Relaxed structures: Pnma PbCl2(001) on P63mc CdSe(11-20)

3 cells of PbCl2(001) on 2 of CdSe(11-20), with [100] along [1-100]; the film is strained by +3.9% and −0.9% in the plane and −1.4% along its normal. The learned potential PET-MAD placed the film on the substrate, for up to three pairs of terminations. DFT then relaxed up to 6 Å on each side of the interface, with the rest of the substrate held and the rest of the film rigid, and the same atoms of each slab alone.

The interface (44 Cd, 48 Cl, 24 Pb and 44 Se atoms), relaxed in r2SCAN+rVV10:
160
Lattice="0 7.4971 0 -14.0974 0 0 0 0 53.76" pbc="T T F"
Se -13.358 2.359 6.61
Se -6.309 2.359 6.61
Se -9.834 5.131 6.61
Se -2.785 5.131 6.61
Cd -10.956 2.926 7.307
Cd -3.907 2.926 7.307
Cd -7.429 4.565 7.305
Cd -0.38 4.565 7.305
Cd -7.071 1.241 8.852
Cd -0.022 1.241 8.852
Se -9.749 1.275 8.946
Se -2.7 1.275 8.946
Se -13.274 6.218 8.945
Se -6.225 6.218 8.945
Cd -10.598 6.252 8.851
Cd -3.549 6.252 8.851
Se -13.26 2.482 11.059
Cd -10.605 2.511 11.126
Se -6.212 2.482 11.059
Cd -3.556 2.511 11.126
Se -9.737 5.013 11.06
Cd -7.08 4.984 11.127
Se -2.688 5.013 11.06
Cd -0.031 4.984 11.127
Se -9.703 1.25 13.246
Cd -7.05 1.25 13.246
Se -2.654 1.25 13.246
Cd -0.002 1.25 13.246
Se -13.227 6.248 13.246
Cd -10.575 6.248 13.246
Se -6.179 6.248 13.246
Cd -3.526 6.248 13.246
Se -13.227 2.499 15.411
Cd -10.575 2.499 15.411
Se -6.179 2.499 15.411
Cd -3.526 2.499 15.411
Se -9.703 4.998 15.411
Cd -7.05 4.998 15.411
Se -2.654 4.998 15.411
Cd -0.002 4.998 15.411
Se -9.703 1.25 17.575
Cd -7.05 1.25 17.575
Se -2.654 1.25 17.575
Cd -0.002 1.25 17.575
Se -13.227 6.248 17.575
Cd -10.575 6.248 17.575
Se -6.179 6.248 17.575
Cd -3.526 6.248 17.575
Se -13.227 2.499 19.739
Cd -10.575 2.499 19.739
Se -6.179 2.499 19.739
Cd -3.526 2.499 19.739
Se -9.703 4.998 19.739
Cd -7.05 4.998 19.739
Se -2.654 4.998 19.739
Cd -0.002 4.998 19.739
Se -9.703 1.25 21.904
Cd -7.05 1.25 21.904
Se -2.654 1.25 21.904
Cd -0.002 1.25 21.904
Se -13.227 6.248 21.904
Cd -10.575 6.248 21.904
Se -6.179 6.248 21.904
Cd -3.526 6.248 21.904
Cd -7.078 4.941 23.996
Se -9.723 4.98 24.048
Se -2.665 4.957 24.042
Cd -0.019 4.968 24.013
Se -13.248 2.471 24.086
Cd -10.594 2.481 24.076
Se -6.202 2.455 24.114
Cd -3.545 2.455 24.089
Se -6.163 6.28 26.072
Cd -3.52 6.214 26.211
Se -13.264 6.258 26.168
Cd -10.611 6.256 26.191
Cd -7.12 1.239 26.317
Se -2.65 1.215 26.259
Cd -14.066 1.292 26.334
Se -9.762 1.255 26.267
Cd -0.233 4.541 27.791
Cd -7.2 4.808 27.937
Cd -3.795 2.611 28.158
Cd -10.722 2.646 28.311
Se -9.754 5.07 28.343
Se -2.723 4.974 28.375
Se -6.361 2.43 28.542
Se -13.295 2.35 28.587
Cl -6.456 6.507 29.918
Cl -9.378 2.27 30.708
Cl -11.433 7.072 30.817
Cl -3.73 2.265 30.892
Cl -1.608 7.123 30.877
Pb -9.014 5.332 31.298
Pb -3.994 5.36 31.254
Pb -6.529 1.486 31.586
Pb -13.572 5.279 31.626
Cl -13.585 2.252 31.922
Cl -6.513 4.124 32.568
Cl -11.107 4.362 32.916
Cl -1.936 4.398 32.927
Pb -11.151 1.35 33.015
Pb -1.902 1.381 33.073
Cl -8.552 7.318 33.238
Cl -4.51 7.251 33.24
Cl -13.537 6.789 33.83
Cl -13.564 3.239 35.28
Cl -4.116 3.249 35.252
Cl -8.895 3.26 35.254
Pb -11.206 5.121 35.856
Pb -6.507 5.121 35.856
Pb -1.808 5.121 35.856
Cl -11.207 0.66 36.041
Cl -6.508 0.66 36.041
Cl -1.808 0.66 36.041
Cl -13.554 6.015 37.351
Cl -8.855 6.015 37.351
Cl -4.156 6.015 37.351
Pb -13.557 1.554 37.536
Pb -8.858 1.554 37.536
Pb -4.159 1.554 37.536
Cl -11.209 3.485 38.158
Cl -6.51 3.485 38.158
Cl -1.81 3.485 38.158
Cl -11.21 7.234 39.699
Cl -6.511 7.234 39.699
Cl -1.812 7.234 39.699
Pb -13.558 5.303 40.322
Pb -8.859 5.303 40.322
Pb -4.16 5.303 40.322
Cl -13.56 2.267 40.506
Cl -8.861 2.267 40.506
Cl -4.162 2.267 40.506
Cl -11.207 4.41 41.816
Cl -6.508 4.41 41.816
Cl -1.809 4.41 41.816
Pb -11.21 1.373 42.002
Pb -6.51 1.373 42.002
Pb -1.811 1.373 42.002
Cl -13.558 6.962 42.608
Cl -8.859 6.962 42.608
Cl -4.16 6.962 42.608
Cl -13.557 3.085 44.139
Cl -8.858 3.085 44.139
Cl -4.159 3.085 44.139
Cl -11.207 0.538 44.98
Cl -6.508 0.538 44.98
Cl -1.809 0.538 44.98
Pb -11.212 5.078 44.965
Pb -6.513 5.078 44.965
Pb -1.813 5.078 44.965
Pb -13.557 1.539 46.343
Pb -8.858 1.539 46.343
Pb -4.159 1.539 46.343
Cl -13.559 5.917 46.422
Cl -8.86 5.917 46.422
Cl -4.161 5.917 46.422
Cl -11.21 3.225 47.116
Cl -6.511 3.225 47.116
Cl -1.812 3.225 47.116

The strained slab of Pnma PbCl2(001) alone (48 Cl and 24 Pb atoms), relaxed in r2SCAN+rVV10:
72
Lattice="0 7.4971 0 -14.0974 0 0 0 0 30.24" pbc="T T F"
Cl -11.212 6.973 6.935
Cl -6.513 6.973 6.93
Cl -1.81 6.973 6.933
Cl -13.56 2.164 7.633
Cl -8.863 2.167 7.633
Cl -4.161 2.166 7.636
Pb -13.558 5.285 7.71
Pb -8.861 5.288 7.706
Pb -4.16 5.287 7.705
Pb -11.213 1.328 9.091
Pb -6.512 1.328 9.087
Pb -1.813 1.327 9.09
Cl -11.207 4.282 9.068
Cl -6.511 4.283 9.066
Cl -1.812 4.283 9.068
Cl -13.558 6.832 9.911
Cl -8.859 6.833 9.908
Cl -4.16 6.832 9.907
Cl -13.559 3.211 11.444
Cl -8.857 3.211 11.443
Cl -4.159 3.211 11.443
Pb -11.207 5.114 12.051
Pb -6.508 5.114 12.051
Pb -1.809 5.114 12.051
Cl -11.208 0.653 12.235
Cl -6.509 0.653 12.235
Cl -1.81 0.653 12.235
Cl -13.556 6.008 13.545
Cl -8.857 6.008 13.545
Cl -4.158 6.008 13.545
Pb -13.559 1.547 13.731
Pb -8.86 1.547 13.731
Pb -4.16 1.547 13.731
Cl -11.21 3.478 14.353
Cl -6.511 3.478 14.353
Cl -1.812 3.478 14.353
Cl -11.211 7.227 15.894
Cl -6.512 7.227 15.894
Cl -1.813 7.227 15.894
Pb -13.56 5.296 16.516
Pb -8.861 5.296 16.516
Pb -4.162 5.296 16.516
Cl -13.562 2.26 16.701
Cl -8.862 2.26 16.701
Cl -4.163 2.26 16.701
Cl -11.209 4.403 18.011
Cl -6.51 4.403 18.011
Cl -1.811 4.403 18.011
Pb -11.211 1.366 18.196
Pb -6.512 1.366 18.196
Pb -1.813 1.366 18.196
Cl -13.559 6.955 18.803
Cl -8.86 6.955 18.803
Cl -4.161 6.955 18.803
Cl -13.559 3.078 20.334
Cl -8.86 3.078 20.334
Cl -4.16 3.078 20.334
Cl -11.209 0.531 21.174
Cl -6.51 0.531 21.174
Cl -1.811 0.531 21.174
Pb -11.214 5.071 21.159
Pb -6.514 5.071 21.159
Pb -1.815 5.071 21.159
Pb -13.559 1.532 22.537
Pb -8.86 1.532 22.537
Pb -4.161 1.532 22.537
Cl -13.561 5.91 22.616
Cl -8.862 5.91 22.616
Cl -4.163 5.91 22.616
Cl -11.212 3.218 23.31
Cl -6.513 3.218 23.31
Cl -1.813 3.218 23.31
